Relaxed surfaces of Ti2ZnO (Cmcm)

Miller indices refer to the conventional cell with roughly a = 3.0 Å, b = 16.4 Å, c = 4.2 Å. A slab's termination, or an adsorbate's site, needn't be the most stable one. Unless it was free, the lattice is the bulk crystal's, which may come from another functional.

A (150) slab with C added as an adsorbate (1 C, 32 O, 64 Ti and 32 Zn atoms), relaxed in RPBE with the first 64 atoms held:
129
Lattice="8.3079 0 0 0 22.5863 0 0 0 22.3223" pbc="T T F"
Zn 1.038 4.16 6.103
Zn 5.192 4.16 6.103
Zn 1.038 15.453 6.103
Zn 5.192 15.453 6.103
O 1.038 9.578 6.19
O 5.192 9.578 6.19
O 1.038 20.871 6.19
O 5.192 20.871 6.19
O 3.115 0.497 6.27
O 7.269 0.497 6.27
O 3.115 11.79 6.27
O 7.269 11.79 6.27
Ti 1.038 0.364 6.583
Ti 5.192 0.364 6.583
Ti 3.115 2.498 6.623
Ti 7.269 2.498 6.623
Ti 1.038 11.657 6.583
Ti 5.192 11.657 6.583
Ti 3.115 13.791 6.623
Ti 7.269 13.791 6.623
Zn 3.115 5.473 6.846
Zn 7.269 5.473 6.846
Ti 1.038 7.596 6.761
Ti 5.192 7.596 6.761
Ti 3.115 9.717 6.782
Ti 7.269 9.717 6.782
Zn 3.115 16.766 6.846
Zn 7.269 16.766 6.846
Ti 1.038 18.89 6.761
Ti 5.192 18.89 6.761
Ti 3.115 21.01 6.782
Ti 7.269 21.01 6.782
Zn 1.038 2.412 8.42
Zn 5.192 2.412 8.42
Zn 1.038 13.705 8.42
Zn 5.192 13.705 8.42
Ti 3.115 0.436 8.572
Ti 7.269 0.436 8.572
Ti 3.115 11.729 8.572
Ti 7.269 11.729 8.572
Ti 3.115 7.534 8.654
Ti 7.269 7.534 8.654
Ti 3.115 18.827 8.654
Ti 7.269 18.827 8.654
Ti 1.038 5.354 8.753
Ti 5.192 5.354 8.753
Ti 1.038 9.598 8.752
Ti 5.192 9.598 8.752
Ti 1.038 16.647 8.753
Ti 5.192 16.647 8.753
Ti 1.038 20.891 8.752
Ti 5.192 20.891 8.752
O 1.038 7.472 8.946
O 5.192 7.472 8.946
O 3.115 9.647 8.941
O 7.269 9.647 8.941
O 1.038 18.766 8.946
O 5.192 18.766 8.946
O 3.115 20.94 8.941
O 7.269 20.94 8.941
Zn 3.115 3.504 9.272
Zn 7.269 3.504 9.272
Zn 3.115 14.797 9.272
Zn 7.269 14.797 9.272
Zn 1.031 0.367 10.628
Zn 5.199 0.367 10.628
Zn 1.034 11.696 10.553
Zn 5.197 11.696 10.553
O 1.042 5.554 10.876
O 5.189 5.554 10.876
O 3.115 7.719 10.869
O 7.269 7.725 10.866
O 1.046 16.829 10.883
O 5.185 16.829 10.883
O 3.115 18.984 10.879
O 7.269 19.003 10.886
Ti 7.269 16.903 11.003
Ti 3.115 21.084 11.05
Ti 3.115 5.602 11.101
Ti 7.269 5.602 11.075
Ti 3.115 9.847 11.066
Ti 7.269 9.844 11.067
Ti 3.115 16.857 11.125
Ti 7.269 21.106 11.057
Ti 1.029 3.449 11.213
Ti 5.202 3.449 11.213
Ti 1.036 7.677 11.158
Ti 5.195 7.677 11.158
Ti 1.032 18.933 11.153
Ti 5.199 18.933 11.153
Zn 3.115 1.517 11.333
Ti 0.997 14.755 11.255
Ti 5.234 14.755 11.255
Zn 7.269 1.486 11.429
Zn 3.115 12.797 11.382
Zn 7.269 12.781 11.43
Ti 1.053 5.471 12.993
Ti 5.178 5.471 12.993
Ti 3.115 7.636 13.045
Ti 7.269 7.629 13.043
Zn 1.028 9.733 12.97
Zn 5.203 9.733 12.97
Ti 3.115 18.946 13.049
Zn 0.981 20.948 12.977
Zn 5.25 20.948 12.977
Ti 0.97 16.773 13.056
Ti 5.261 16.773 13.056
Ti 7.269 18.813 13.09
Ti 7.269 3.54 13.205
Ti 1.069 12.696 13.205
Ti 5.162 12.696 13.205
Ti 3.115 14.836 13.198
Ti 1.132 1.404 13.319
Ti 5.099 1.404 13.319
Ti 3.115 3.419 13.304
Ti 7.269 14.84 13.308
O 1.002 3.42 13.517
O 5.229 3.42 13.517
O 3.115 5.619 13.544
O 7.269 5.625 13.539
O 3.115 16.943 13.499
O 1.051 14.695 13.554
O 5.18 14.695 13.554
Zn 3.115 11 13.723
Zn 7.269 11.066 13.721
Zn 7.269 22.332 13.721
C 3.115 1.389 13.752
O 7.269 16.866 13.845
Zn 3.115 21.955 13.797

A (150) slab with C added as an adsorbate (1 C, 32 O, 64 Ti and 32 Zn atoms), relaxed in RPBE with the first 64 atoms held:
129
Lattice="8.3079 0 0 0 22.5863 0 0 0 22.3223" pbc="T T F"
Zn 1.038 4.16 6.103
Zn 5.192 4.16 6.103
Zn 1.038 15.453 6.103
Zn 5.192 15.453 6.103
O 1.038 9.578 6.19
O 5.192 9.578 6.19
O 1.038 20.871 6.19
O 5.192 20.871 6.19
O 3.115 0.497 6.27
O 7.269 0.497 6.27
O 3.115 11.79 6.27
O 7.269 11.79 6.27
Ti 1.038 0.364 6.583
Ti 5.192 0.364 6.583
Ti 3.115 2.498 6.623
Ti 7.269 2.498 6.623
Ti 1.038 11.657 6.583
Ti 5.192 11.657 6.583
Ti 3.115 13.791 6.623
Ti 7.269 13.791 6.623
Zn 3.115 5.473 6.846
Zn 7.269 5.473 6.846
Ti 1.038 7.596 6.761
Ti 5.192 7.596 6.761
Ti 3.115 9.717 6.782
Ti 7.269 9.717 6.782
Zn 3.115 16.766 6.846
Zn 7.269 16.766 6.846
Ti 1.038 18.89 6.761
Ti 5.192 18.89 6.761
Ti 3.115 21.01 6.782
Ti 7.269 21.01 6.782
Zn 1.038 2.412 8.42
Zn 5.192 2.412 8.42
Zn 1.038 13.705 8.42
Zn 5.192 13.705 8.42
Ti 3.115 0.436 8.572
Ti 7.269 0.436 8.572
Ti 3.115 11.729 8.572
Ti 7.269 11.729 8.572
Ti 3.115 7.534 8.654
Ti 7.269 7.534 8.654
Ti 3.115 18.827 8.654
Ti 7.269 18.827 8.654
Ti 1.038 5.354 8.753
Ti 5.192 5.354 8.753
Ti 1.038 9.598 8.752
Ti 5.192 9.598 8.752
Ti 1.038 16.647 8.753
Ti 5.192 16.647 8.753
Ti 1.038 20.891 8.752
Ti 5.192 20.891 8.752
O 1.038 7.472 8.946
O 5.192 7.472 8.946
O 3.115 9.647 8.941
O 7.269 9.647 8.941
O 1.038 18.766 8.946
O 5.192 18.766 8.946
O 3.115 20.94 8.941
O 7.269 20.94 8.941
Zn 3.115 3.504 9.272
Zn 7.269 3.504 9.272
Zn 3.115 14.797 9.272
Zn 7.269 14.797 9.272
Zn 1.033 0.421 10.516
Zn 5.198 0.437 10.518
Zn 1.038 11.679 10.539
Zn 5.193 11.695 10.533
O 1.044 5.546 10.882
O 5.187 5.548 10.882
O 3.116 7.71 10.875
O 7.27 7.725 10.897
O 5.192 16.837 10.875
O 1.038 16.869 10.931
O 3.11 19.022 10.928
O 7.275 19.019 10.926
Ti 7.269 5.62 11.005
Ti 3.115 5.567 11.114
Ti 3.126 9.84 11.069
Ti 7.259 9.839 11.067
Ti 3.125 16.865 11.085
Ti 7.26 16.864 11.084
Ti 3.147 21.175 11.054
Ti 7.238 21.171 11.056
Ti 1 3.469 11.249
Ti 5.232 3.472 11.248
Ti 1.038 7.656 11.17
Ti 5.194 7.657 11.172
Ti 1.038 14.74 11.214
Ti 5.193 14.729 11.217
Ti 1.038 18.988 11.178
Ti 5.193 18.969 11.151
Zn 3.114 1.51 11.368
Zn 7.271 1.497 11.416
Zn 3.111 12.767 11.384
Zn 7.275 12.771 11.381
Ti 3.115 7.62 13.043
Zn 1.032 9.715 12.969
Zn 5.199 9.709 12.987
Ti 5.191 16.752 12.998
Zn 5.205 21.002 12.997
Ti 0.964 5.475 13.055
Ti 5.267 5.482 13.056
Ti 7.272 7.527 13.096
Ti 1.039 16.865 13.1
Ti 3.059 18.923 13.095
Ti 7.323 18.918 13.094
Zn 1.026 21.046 13.13
Ti 1.069 1.379 13.171
Ti 5.163 1.421 13.175
Ti 3.109 3.541 13.186
Ti 1.042 12.706 13.187
Ti 5.19 12.679 13.183
Ti 3.104 14.806 13.187
Ti 7.281 14.807 13.186
Ti 7.274 3.546 13.306
C 1.037 18.933 13.369
O 1.051 3.383 13.542
O 5.179 3.408 13.546
O 3.116 5.64 13.502
O 5.193 14.68 13.523
O 3.168 16.874 13.514
O 7.216 16.873 13.513
O 1.038 14.738 13.553
Zn 3.109 11.031 13.717
Zn 7.277 11.039 13.705
Zn 3.149 22.316 13.713
Zn 7.239 22.385 13.71
O 7.269 5.568 13.85

A (150) slab with O added as an adsorbate (33 O, 64 Ti and 32 Zn atoms), relaxed in RPBE with the first 64 atoms held:
129
Lattice="8.3079 0 0 0 22.5863 0 0 0 22.3223" pbc="T T F"
Zn 1.038 4.16 6.103
Zn 5.192 4.16 6.103
Zn 1.038 15.453 6.103
Zn 5.192 15.453 6.103
O 1.038 9.578 6.19
O 5.192 9.578 6.19
O 1.038 20.871 6.19
O 5.192 20.871 6.19
O 3.115 0.497 6.27
O 7.269 0.497 6.27
O 3.115 11.79 6.27
O 7.269 11.79 6.27
Ti 1.038 0.364 6.583
Ti 5.192 0.364 6.583
Ti 3.115 2.498 6.623
Ti 7.269 2.498 6.623
Ti 1.038 11.657 6.583
Ti 5.192 11.657 6.583
Ti 3.115 13.791 6.623
Ti 7.269 13.791 6.623
Zn 3.115 5.473 6.846
Zn 7.269 5.473 6.846
Ti 1.038 7.596 6.761
Ti 5.192 7.596 6.761
Ti 3.115 9.717 6.782
Ti 7.269 9.717 6.782
Zn 3.115 16.766 6.846
Zn 7.269 16.766 6.846
Ti 1.038 18.89 6.761
Ti 5.192 18.89 6.761
Ti 3.115 21.01 6.782
Ti 7.269 21.01 6.782
Zn 1.038 2.412 8.42
Zn 5.192 2.412 8.42
Zn 1.038 13.705 8.42
Zn 5.192 13.705 8.42
Ti 3.115 0.436 8.572
Ti 7.269 0.436 8.572
Ti 3.115 11.729 8.572
Ti 7.269 11.729 8.572
Ti 3.115 7.534 8.654
Ti 7.269 7.534 8.654
Ti 3.115 18.827 8.654
Ti 7.269 18.827 8.654
Ti 1.038 5.354 8.753
Ti 5.192 5.354 8.753
Ti 1.038 9.598 8.752
Ti 5.192 9.598 8.752
Ti 1.038 16.647 8.753
Ti 5.192 16.647 8.753
Ti 1.038 20.891 8.752
Ti 5.192 20.891 8.752
O 1.038 7.472 8.946
O 5.192 7.472 8.946
O 3.115 9.647 8.941
O 7.269 9.647 8.941
O 1.038 18.766 8.946
O 5.192 18.766 8.946
O 3.115 20.94 8.941
O 7.269 20.94 8.941
Zn 3.115 3.504 9.272
Zn 7.269 3.504 9.272
Zn 3.115 14.797 9.272
Zn 7.269 14.797 9.272
Zn 1.025 0.372 10.614
Zn 5.206 0.372 10.614
Zn 1.033 11.691 10.551
Zn 5.198 11.691 10.55
O 1.032 5.547 10.876
O 5.198 5.547 10.876
O 3.116 7.725 10.89
O 7.269 7.71 10.868
O 1.046 16.84 10.884
O 5.185 16.84 10.884
O 3.115 19.012 10.891
O 7.27 19 10.887
Ti 3.115 5.619 10.999
Ti 7.27 16.905 10.997
Ti 7.269 5.581 11.117
Ti 3.116 9.841 11.067
Ti 7.269 9.836 11.072
Ti 3.116 16.865 11.125
Ti 7.27 21.102 11.06
Ti 3.115 21.163 11.064
Zn 3.116 1.559 11.21
Ti 1.039 7.66 11.168
Ti 5.192 7.66 11.169
Ti 0.992 14.754 11.249
Ti 5.239 14.754 11.248
Ti 1.037 18.956 11.176
Ti 5.194 18.956 11.175
Ti 1.074 3.465 11.25
Ti 5.157 3.465 11.251
Zn 7.269 1.532 11.384
Zn 3.115 12.793 11.373
Zn 7.27 12.773 11.431
Ti 1.09 5.471 13.028
Ti 5.141 5.471 13.028
Ti 7.27 7.609 13.041
Zn 1.028 9.716 12.978
Zn 5.203 9.716 12.978
Zn 0.907 21.033 12.993
Zn 5.324 21.033 12.992
Ti 3.115 7.561 13.084
Ti 0.956 16.759 13.05
Ti 5.275 16.759 13.051
Ti 7.269 18.783 13.088
Ti 3.117 18.909 13.058
Ti 7.269 3.473 13.213
Ti 1.076 12.685 13.199
Ti 5.155 12.685 13.198
Ti 3.116 14.83 13.18
Ti 1.353 1.392 13.308
Ti 4.877 1.392 13.308
Ti 3.116 3.554 13.308
Ti 7.27 14.825 13.314
O 1.004 3.405 13.526
O 5.227 3.405 13.526
O 7.269 5.6 13.49
O 1.056 14.682 13.548
O 5.176 14.682 13.548
O 3.116 16.931 13.477
Zn 7.269 0.048 13.626
Zn 3.115 10.983 13.724
Zn 7.27 11.066 13.726
O 3.115 5.602 13.778
O 7.269 16.842 13.87
Zn 3.116 21.704 13.864
O 3.115 1.675 14.188

A (150) slab with O added as an adsorbate (33 O, 64 Ti and 32 Zn atoms), relaxed in RPBE with the first 64 atoms held:
129
Lattice="8.3079 0 0 0 22.5863 0 0 0 22.3223" pbc="T T F"
Zn 1.038 4.16 6.103
Zn 5.192 4.16 6.103
Zn 1.038 15.453 6.103
Zn 5.192 15.453 6.103
O 1.038 9.578 6.19
O 5.192 9.578 6.19
O 1.038 20.871 6.19
O 5.192 20.871 6.19
O 3.115 0.497 6.27
O 7.269 0.497 6.27
O 3.115 11.79 6.27
O 7.269 11.79 6.27
Ti 1.038 0.364 6.583
Ti 5.192 0.364 6.583
Ti 3.115 2.498 6.623
Ti 7.269 2.498 6.623
Ti 1.038 11.657 6.583
Ti 5.192 11.657 6.583
Ti 3.115 13.791 6.623
Ti 7.269 13.791 6.623
Zn 3.115 5.473 6.846
Zn 7.269 5.473 6.846
Ti 1.038 7.596 6.761
Ti 5.192 7.596 6.761
Ti 3.115 9.717 6.782
Ti 7.269 9.717 6.782
Zn 3.115 16.766 6.846
Zn 7.269 16.766 6.846
Ti 1.038 18.89 6.761
Ti 5.192 18.89 6.761
Ti 3.115 21.01 6.782
Ti 7.269 21.01 6.782
Zn 1.038 2.412 8.42
Zn 5.192 2.412 8.42
Zn 1.038 13.705 8.42
Zn 5.192 13.705 8.42
Ti 3.115 0.436 8.572
Ti 7.269 0.436 8.572
Ti 3.115 11.729 8.572
Ti 7.269 11.729 8.572
Ti 3.115 7.534 8.654
Ti 7.269 7.534 8.654
Ti 3.115 18.827 8.654
Ti 7.269 18.827 8.654
Ti 1.038 5.354 8.753
Ti 5.192 5.354 8.753
Ti 1.038 9.598 8.752
Ti 5.192 9.598 8.752
Ti 1.038 16.647 8.753
Ti 5.192 16.647 8.753
Ti 1.038 20.891 8.752
Ti 5.192 20.891 8.752
O 1.038 7.472 8.946
O 5.192 7.472 8.946
O 3.115 9.647 8.941
O 7.269 9.647 8.941
O 1.038 18.766 8.946
O 5.192 18.766 8.946
O 3.115 20.94 8.941
O 7.269 20.94 8.941
Zn 3.115 3.504 9.272
Zn 7.269 3.504 9.272
Zn 3.115 14.797 9.272
Zn 7.269 14.797 9.272
Zn 1.039 0.398 10.532
Zn 5.193 0.393 10.543
Zn 1.044 11.691 10.539
Zn 5.187 11.777 10.502
O 1.038 5.527 10.898
O 5.192 5.571 10.889
O 3.134 7.717 10.949
O 1.031 16.85 10.884
O 5.198 16.849 10.881
O 3.115 19.025 10.896
O 7.269 19.006 10.877
O 7.252 7.719 10.953
Ti 3.114 16.919 11.002
Ti 3.121 5.563 11.099
Ti 7.264 5.563 11.099
Ti 1.039 7.65 11.088
Ti 3.241 9.859 11.065
Ti 7.147 9.863 11.065
Ti 7.269 16.863 11.111
Ti 3.112 21.137 11.063
Ti 7.273 21.137 11.066
Ti 1.039 3.415 11.186
Ti 5.193 3.461 11.217
Ti 5.193 7.696 11.182
Ti 1.04 18.957 11.171
Ti 5.191 18.957 11.17
Ti 1.08 14.773 11.253
Ti 5.149 14.776 11.253
Zn 3.119 1.484 11.378
Zn 7.267 1.48 11.382
Zn 3.109 12.796 11.428
Zn 7.277 12.812 11.377
Zn 1.047 9.97 12.701
Ti 5.194 5.528 12.999
Ti 7.266 18.931 13.043
Zn 1.044 21.017 12.974
Zn 5.187 21.018 12.973
Ti 1.039 5.545 13.107
Zn 5.182 9.584 13.113
Ti 1.112 16.795 13.06
Ti 5.117 16.789 13.056
Ti 3.118 18.837 13.094
Ti 1.037 1.417 13.173
Ti 5.195 1.421 13.183
Ti 3.107 3.538 13.172
Ti 7.278 3.536 13.173
Ti 2.688 7.697 13.195
Ti 7.701 7.698 13.197
Ti 1.007 12.732 13.202
Ti 5.224 12.706 13.183
Ti 7.268 14.857 13.187
Ti 3.114 14.862 13.304
O 3.165 5.617 13.42
O 7.221 5.617 13.421
O 1.039 3.445 13.513
O 5.192 3.419 13.53
O 5.203 14.706 13.544
O 7.266 16.952 13.507
O 1.024 14.723 13.558
Zn 7.247 11.008 13.72
Zn 3.141 11.074 13.716
Zn 3.115 22.342 13.698
Zn 7.27 22.338 13.706
O 3.117 16.886 13.852
O 1.04 7.199 14.243

A (150) slab with O added as an adsorbate (33 O, 64 Ti and 32 Zn atoms), relaxed in RPBE with the first 64 atoms held:
129
Lattice="8.3079 0 0 0 22.5863 0 0 0 22.3223" pbc="T T F"
Zn 1.038 4.16 6.103
Zn 5.192 4.16 6.103
Zn 1.038 15.453 6.103
Zn 5.192 15.453 6.103
O 1.038 9.578 6.19
O 5.192 9.578 6.19
O 1.038 20.871 6.19
O 5.192 20.871 6.19
O 3.115 0.497 6.27
O 7.269 0.497 6.27
O 3.115 11.79 6.27
O 7.269 11.79 6.27
Ti 1.038 0.364 6.583
Ti 5.192 0.364 6.583
Ti 3.115 2.498 6.623
Ti 7.269 2.498 6.623
Ti 1.038 11.657 6.583
Ti 5.192 11.657 6.583
Ti 3.115 13.791 6.623
Ti 7.269 13.791 6.623
Zn 3.115 5.473 6.846
Zn 7.269 5.473 6.846
Ti 1.038 7.596 6.761
Ti 5.192 7.596 6.761
Ti 3.115 9.717 6.782
Ti 7.269 9.717 6.782
Zn 3.115 16.766 6.846
Zn 7.269 16.766 6.846
Ti 1.038 18.89 6.761
Ti 5.192 18.89 6.761
Ti 3.115 21.01 6.782
Ti 7.269 21.01 6.782
Zn 1.038 2.412 8.42
Zn 5.192 2.412 8.42
Zn 1.038 13.705 8.42
Zn 5.192 13.705 8.42
Ti 3.115 0.436 8.572
Ti 7.269 0.436 8.572
Ti 3.115 11.729 8.572
Ti 7.269 11.729 8.572
Ti 3.115 7.534 8.654
Ti 7.269 7.534 8.654
Ti 3.115 18.827 8.654
Ti 7.269 18.827 8.654
Ti 1.038 5.354 8.753
Ti 5.192 5.354 8.753
Ti 1.038 9.598 8.752
Ti 5.192 9.598 8.752
Ti 1.038 16.647 8.753
Ti 5.192 16.647 8.753
Ti 1.038 20.891 8.752
Ti 5.192 20.891 8.752
O 1.038 7.472 8.946
O 5.192 7.472 8.946
O 3.115 9.647 8.941
O 7.269 9.647 8.941
O 1.038 18.766 8.946
O 5.192 18.766 8.946
O 3.115 20.94 8.941
O 7.269 20.94 8.941
Zn 3.115 3.504 9.272
Zn 7.269 3.504 9.272
Zn 3.115 14.797 9.272
Zn 7.269 14.797 9.272
Zn 1.038 0.404 10.539
Zn 5.192 0.402 10.539
Zn 1.038 11.718 10.524
Zn 5.192 11.743 10.522
O 1.038 5.544 10.863
O 5.192 5.532 10.882
O 3.111 7.722 10.918
O 7.274 7.722 10.918
O 1.038 16.855 10.881
O 5.192 16.851 10.879
O 3.116 19.021 10.88
O 7.269 19.021 10.88
Ti 3.118 5.596 11.033
Ti 7.267 5.596 11.033
Ti 3.181 9.844 11.073
Ti 7.204 9.844 11.073
Ti 3.115 16.896 11.055
Ti 7.27 16.896 11.055
Ti 3.116 21.14 11.068
Ti 7.269 21.14 11.068
Ti 1.038 3.442 11.23
Ti 5.192 7.627 11.186
Ti 1.038 18.96 11.168
Ti 5.192 18.957 11.166
Ti 5.192 3.463 11.258
Ti 1.038 7.675 11.268
Ti 1.038 14.785 11.255
Ti 5.192 14.782 11.253
Zn 3.116 1.489 11.397
Zn 7.269 1.489 11.397
Zn 3.11 12.801 11.41
Zn 7.275 12.801 11.41
Zn 1.038 10.008 12.81
Ti 5.192 16.802 13.049
Zn 1.038 21.003 12.977
Zn 5.192 21.002 12.978
Ti 1.038 5.406 13.09
Ti 5.192 5.484 13.097
Ti 3.03 7.5 13.085
Ti 7.355 7.5 13.085
Zn 5.192 9.643 13.064
Ti 1.038 16.81 13.051
Ti 3.12 18.908 13.065
Ti 7.265 18.908 13.065
Ti 1.038 1.369 13.196
Ti 5.192 1.366 13.192
Ti 5.192 12.722 13.182
Ti 1.038 12.764 13.203
Ti 3.119 14.869 13.239
Ti 7.266 14.869 13.239
Ti 3.125 3.529 13.252
Ti 7.26 3.529 13.252
O 1.038 7.376 13.447
O 1.038 3.378 13.535
O 5.192 3.352 13.545
O 5.192 14.721 13.544
O 1.038 14.75 13.559
Zn 3.14 11.072 13.75
Zn 7.245 11.072 13.75
O 3.117 16.94 13.662
O 7.268 16.94 13.662
Zn 3.114 22.306 13.718
Zn 7.271 22.306 13.718
O 3.209 5.526 13.815
O 7.176 5.526 13.815

A (150) slab with C added as an adsorbate (1 C, 32 O, 64 Ti and 32 Zn atoms), relaxed in RPBE with the first 64 atoms held:
129
Lattice="8.3079 0 0 0 22.5863 0 0 0 22.3223" pbc="T T F"
Zn 1.038 4.16 6.103
Zn 5.192 4.16 6.103
Zn 1.038 15.453 6.103
Zn 5.192 15.453 6.103
O 1.038 9.578 6.19
O 5.192 9.578 6.19
O 1.038 20.871 6.19
O 5.192 20.871 6.19
O 3.115 0.497 6.27
O 7.269 0.497 6.27
O 3.115 11.79 6.27
O 7.269 11.79 6.27
Ti 1.038 0.364 6.583
Ti 5.192 0.364 6.583
Ti 3.115 2.498 6.623
Ti 7.269 2.498 6.623
Ti 1.038 11.657 6.583
Ti 5.192 11.657 6.583
Ti 3.115 13.791 6.623
Ti 7.269 13.791 6.623
Zn 3.115 5.473 6.846
Zn 7.269 5.473 6.846
Ti 1.038 7.596 6.761
Ti 5.192 7.596 6.761
Ti 3.115 9.717 6.782
Ti 7.269 9.717 6.782
Zn 3.115 16.766 6.846
Zn 7.269 16.766 6.846
Ti 1.038 18.89 6.761
Ti 5.192 18.89 6.761
Ti 3.115 21.01 6.782
Ti 7.269 21.01 6.782
Zn 1.038 2.412 8.42
Zn 5.192 2.412 8.42
Zn 1.038 13.705 8.42
Zn 5.192 13.705 8.42
Ti 3.115 0.436 8.572
Ti 7.269 0.436 8.572
Ti 3.115 11.729 8.572
Ti 7.269 11.729 8.572
Ti 3.115 7.534 8.654
Ti 7.269 7.534 8.654
Ti 3.115 18.827 8.654
Ti 7.269 18.827 8.654
Ti 1.038 5.354 8.753
Ti 5.192 5.354 8.753
Ti 1.038 9.598 8.752
Ti 5.192 9.598 8.752
Ti 1.038 16.647 8.753
Ti 5.192 16.647 8.753
Ti 1.038 20.891 8.752
Ti 5.192 20.891 8.752
O 1.038 7.472 8.946
O 5.192 7.472 8.946
O 3.115 9.647 8.941
O 7.269 9.647 8.941
O 1.038 18.766 8.946
O 5.192 18.766 8.946
O 3.115 20.94 8.941
O 7.269 20.94 8.941
Zn 3.115 3.504 9.272
Zn 7.269 3.504 9.272
Zn 3.115 14.797 9.272
Zn 7.269 14.797 9.272
Zn 1.047 0.448 10.508
Zn 5.19 0.409 10.52
Zn 1.036 11.698 10.54
Zn 5.196 11.685 10.544
O 1.034 5.548 10.881
O 5.2 5.547 10.882
O 3.116 7.729 10.898
O 7.271 7.708 10.877
O 1.04 16.84 10.884
O 5.184 16.856 10.918
O 3.119 19.006 10.934
Ti 3.117 5.623 11.004
Ti 7.271 16.918 11.003
O 7.262 19.04 10.957
Ti 7.33 21.181 11.047
Ti 7.27 5.565 11.115
Ti 3.109 9.845 11.068
Ti 7.278 9.84 11.072
Ti 3.108 16.835 11.105
Ti 3.076 21.171 11.06
Ti 1.084 3.472 11.249
Ti 1.041 7.657 11.171
Ti 5.193 7.657 11.171
Ti 0.99 14.751 11.239
Ti 5.234 14.754 11.23
Ti 1.036 18.953 11.175
Ti 5.196 18.958 11.187
Ti 5.151 3.47 11.25
Zn 3.122 1.489 11.42
Zn 7.268 1.514 11.365
Zn 3.121 12.795 11.369
Zn 7.266 12.773 11.412
Ti 7.271 7.624 13.043
Zn 1.041 9.709 12.985
Zn 5.194 9.716 12.972
Ti 0.979 16.765 13.047
Zn 1.051 20.98 13.022
Ti 1.119 5.48 13.056
Ti 5.117 5.476 13.057
Ti 3.119 7.525 13.096
Ti 3.183 18.914 13.092
Zn 5.193 21.04 13.135
Ti 1.016 1.413 13.166
Ti 5.221 1.377 13.169
Ti 7.267 3.541 13.183
Ti 1.056 12.678 13.183
Ti 5.183 12.7 13.192
Ti 3.135 14.832 13.164
Ti 5.312 16.854 13.159
Ti 7.238 18.802 13.156
Ti 3.123 3.544 13.306
Ti 7.271 14.829 13.28
C 5.212 18.935 13.353
O 1.027 3.403 13.543
O 5.209 3.384 13.544
O 7.272 5.641 13.498
O 1.064 14.67 13.525
O 5.189 14.72 13.549
O 3.059 16.891 13.453
Zn 3.123 11.017 13.704
Zn 7.267 11.045 13.72
Zn 7.31 22.319 13.707
Zn 3.089 22.374 13.724
O 3.118 5.567 13.853
O 7.347 16.822 13.884

A (150) slab (32 O, 64 Ti and 32 Zn atoms), relaxed in RPBE with the first 64 atoms held:
128
Lattice="8.3079 0 0 0 22.5863 0 0 0 22.3223" pbc="T T F"
Zn 1.038 4.16 6.103
Zn 5.192 4.16 6.103
Zn 1.038 15.453 6.103
Zn 5.192 15.453 6.103
O 1.038 9.578 6.19
O 5.192 9.578 6.19
O 1.038 20.871 6.19
O 5.192 20.871 6.19
O 3.115 0.497 6.27
O 7.269 0.497 6.27
O 3.115 11.79 6.27
O 7.269 11.79 6.27
Ti 1.038 0.364 6.583
Ti 5.192 0.364 6.583
Ti 3.115 2.498 6.623
Ti 7.269 2.498 6.623
Ti 1.038 11.657 6.583
Ti 5.192 11.657 6.583
Ti 3.115 13.791 6.623
Ti 7.269 13.791 6.623
Zn 3.115 5.473 6.846
Zn 7.269 5.473 6.846
Ti 1.038 7.596 6.761
Ti 5.192 7.596 6.761
Ti 3.115 9.717 6.782
Ti 7.269 9.717 6.782
Zn 3.115 16.766 6.846
Zn 7.269 16.766 6.846
Ti 1.038 18.89 6.761
Ti 5.192 18.89 6.761
Ti 3.115 21.01 6.782
Ti 7.269 21.01 6.782
Zn 1.038 2.412 8.42
Zn 5.192 2.412 8.42
Zn 1.038 13.705 8.42
Zn 5.192 13.705 8.42
Ti 3.115 0.436 8.572
Ti 7.269 0.436 8.572
Ti 3.115 11.729 8.572
Ti 7.269 11.729 8.572
Ti 3.115 7.534 8.654
Ti 7.269 7.534 8.654
Ti 3.115 18.827 8.654
Ti 7.269 18.827 8.654
Ti 1.038 5.354 8.753
Ti 5.192 5.354 8.753
Ti 1.038 9.598 8.752
Ti 5.192 9.598 8.752
Ti 1.038 16.647 8.753
Ti 5.192 16.647 8.753
Ti 1.038 20.891 8.752
Ti 5.192 20.891 8.752
O 1.038 7.472 8.946
O 5.192 7.472 8.946
O 3.115 9.647 8.941
O 7.269 9.647 8.941
O 1.038 18.766 8.946
O 5.192 18.766 8.946
O 3.115 20.94 8.941
O 7.269 20.94 8.941
Zn 3.115 3.504 9.272
Zn 7.269 3.504 9.272
Zn 3.115 14.797 9.272
Zn 7.269 14.797 9.272
Zn 1.044 0.405 10.549
Zn 5.188 0.399 10.552
Zn 1.034 11.696 10.55
Zn 5.197 11.695 10.551
O 1.033 5.549 10.883
O 5.199 5.549 10.883
O 3.116 7.732 10.9
O 7.27 7.708 10.877
O 1.045 16.842 10.883
O 5.188 16.842 10.883
O 3.115 19 10.877
O 7.27 19.023 10.899
Ti 3.116 5.625 11.003
Ti 7.27 16.919 11.002
Ti 7.27 5.565 11.114
Ti 3.116 9.848 11.066
Ti 7.27 9.84 11.072
Ti 3.116 16.856 11.114
Ti 3.112 21.133 11.071
Ti 7.275 21.14 11.066
Ti 1.04 7.66 11.171
Ti 5.192 7.66 11.171
Ti 1.037 18.952 11.172
Ti 5.193 18.954 11.17
Ti 1.084 3.471 11.253
Ti 5.148 3.471 11.253
Ti 0.993 14.765 11.254
Ti 5.238 14.764 11.252
Zn 3.117 1.485 11.433
Zn 7.27 1.507 11.377
Zn 3.116 12.802 11.376
Zn 7.27 12.779 11.434
Ti 7.27 7.63 13.043
Zn 1.037 9.718 12.979
Zn 5.196 9.718 12.979
Ti 3.121 18.924 13.043
Zn 1.044 21.008 12.982
Zn 5.189 21.014 12.974
Ti 1.118 5.484 13.057
Ti 5.115 5.485 13.057
Ti 3.116 7.531 13.097
Ti 0.961 16.779 13.058
Ti 5.278 16.778 13.055
Ti 7.268 18.824 13.097
Ti 1.01 1.404 13.199
Ti 5.223 1.406 13.199
Ti 7.271 3.55 13.185
Ti 1.071 12.7 13.2
Ti 5.163 12.7 13.199
Ti 3.119 14.844 13.182
Ti 3.116 3.552 13.311
Ti 7.275 14.845 13.313
O 1.025 3.403 13.55
O 5.208 3.403 13.55
O 7.27 5.649 13.5
O 5.183 14.698 13.548
O 3.124 16.945 13.496
O 1.058 14.699 13.551
Zn 3.117 11.004 13.717
Zn 7.27 11.063 13.725
Zn 7.27 22.295 13.715
Zn 3.117 22.356 13.724
O 3.117 5.576 13.856
O 7.274 16.869 13.861
